Relaxed structures from a DFT study of gaseous Si(iBu)F2; name: difluoro(isobutyl)silicon

They can include metastable forms and fragments. An ion may have rearranged or come apart. Learned potentials proposed many of the starting structures.

The neutral form of Si(iBu)F2 (4 C, 2 F, 9 H and 1 Si atoms, doublet), relaxed in ωB97X-D3(BJ):
16
pbc="F F F"
Si 0.858 -1.95 0.013
C -1.669 0.275 -0.378
C -0.213 0.731 -0.241
C 0.14 1.025 1.219
C 0.75 -0.293 -0.864
H -1.84 -0.663 0.179
H -2.361 1.032 0.024
H -1.937 0.093 -1.431
H -0.101 1.671 -0.811
H -0.497 1.827 1.625
H 1.191 1.334 1.327
H -0.009 0.133 1.852
H 0.475 -0.507 -1.91
H 1.787 0.091 -0.876
F 1.854 -1.819 1.266
F 1.571 -2.977 -0.995

The cation of Si(iBu)F2 (4 C, 2 F, 9 H and 1 Si atoms, charge +1, singlet), relaxed in ωB97X-D3(BJ):
16
pbc="F F F"
Si 0.53 -1.658 -0.264
C -1.309 -0.188 -0.254
C -0.107 0.772 -0.262
C 0.195 1.316 1.133
C 1.094 -0.038 -0.844
H -1.142 -1.097 0.431
H -2.206 0.204 0.251
H -1.604 -0.548 -1.253
H -0.345 1.599 -0.947
H -0.67 1.862 1.537
H 1.049 2.008 1.101
H 0.445 0.508 1.843
H 1.11 -0.041 -1.946
H 2.078 0.277 -0.469
F 0.847 -2.198 1.158
F 0.036 -2.778 -1.217

The anion of Si(iBu)F2 (4 C, 2 F, 9 H and 1 Si atoms, charge -1, singlet), relaxed in ωB97X-D3(BJ):
16
pbc="F F F"
Si -0.097 2.394 -0.877
C -0.752 -1.75 0.176
C -0.439 -0.258 0.358
C 0.704 -0.071 1.362
C -0.139 0.45 -0.968
H 0.118 -2.277 -0.255
H -1.602 -1.896 -0.512
H -1.001 -2.24 1.136
H -1.339 0.22 0.793
H 1.638 -0.509 0.966
H 0.9 0.996 1.543
H 0.48 -0.559 2.328
H -0.93 0.206 -1.704
H 0.818 0.084 -1.393
F 1.521 2.572 -0.421
F 0.121 2.638 -2.533

The neutral form of Si(iBu)F (4 C, 1 F, 9 H and 1 Si atoms, singlet), relaxed in ωB97X-D3(BJ):
15
pbc="F F F"
Si 1.426 -1.119 1.927
C -0.148 0.94 -1.435
C 0.011 0.499 0.023
C -1.352 0.248 0.675
C 0.901 -0.746 0.154
H -0.628 0.144 -2.029
H -0.773 1.845 -1.516
H 0.829 1.159 -1.895
H 0.497 1.328 0.573
H -1.879 -0.577 0.166
H -1.249 -0.027 1.739
H -1.996 1.141 0.625
H 0.419 -1.634 -0.298
H 1.854 -0.616 -0.4
F 2.088 -2.585 1.691

The cation of Si(iBu)F (4 C, 1 F, 9 H and 1 Si atoms, charge +1, doublet), relaxed in ωB97X-D3(BJ):
15
pbc="F F F"
Si 0.854 -1.599 -0.716
C -0.232 0.618 -1.162
C -0.049 0.555 0.358
C -1.307 0.04 1.053
C 1.165 -0.355 0.648
H -0.481 -0.419 -1.585
H -1.125 1.174 -1.484
H 0.647 0.998 -1.706
H 0.193 1.57 0.717
H -1.559 -0.986 0.718
H -1.175 0.01 2.144
H -2.174 0.679 0.829
H 2.141 0.098 0.401
H 1.19 -0.786 1.658
F 1.912 -1.597 -1.872

The anion of Si(iBu)F (4 C, 1 F, 9 H and 1 Si atoms, charge -1, doublet), relaxed in ωB97X-D3(BJ):
15
pbc="F F F"
Si -2.639 -0.918 -0.355
C -0.031 1.412 -0.585
C 0.212 -0.052 -0.209
C 1.558 -0.201 0.514
C -0.962 -0.621 0.608
H -0.062 2.043 0.322
H -1.001 1.516 -1.098
H 0.764 1.805 -1.245
H 0.271 -0.635 -1.148
H 1.767 -1.259 0.746
H 1.546 0.352 1.471
H 2.399 0.188 -0.09
H -1.167 0.041 1.476
H -0.664 -1.601 1.03
F -1.992 -2.071 -1.438
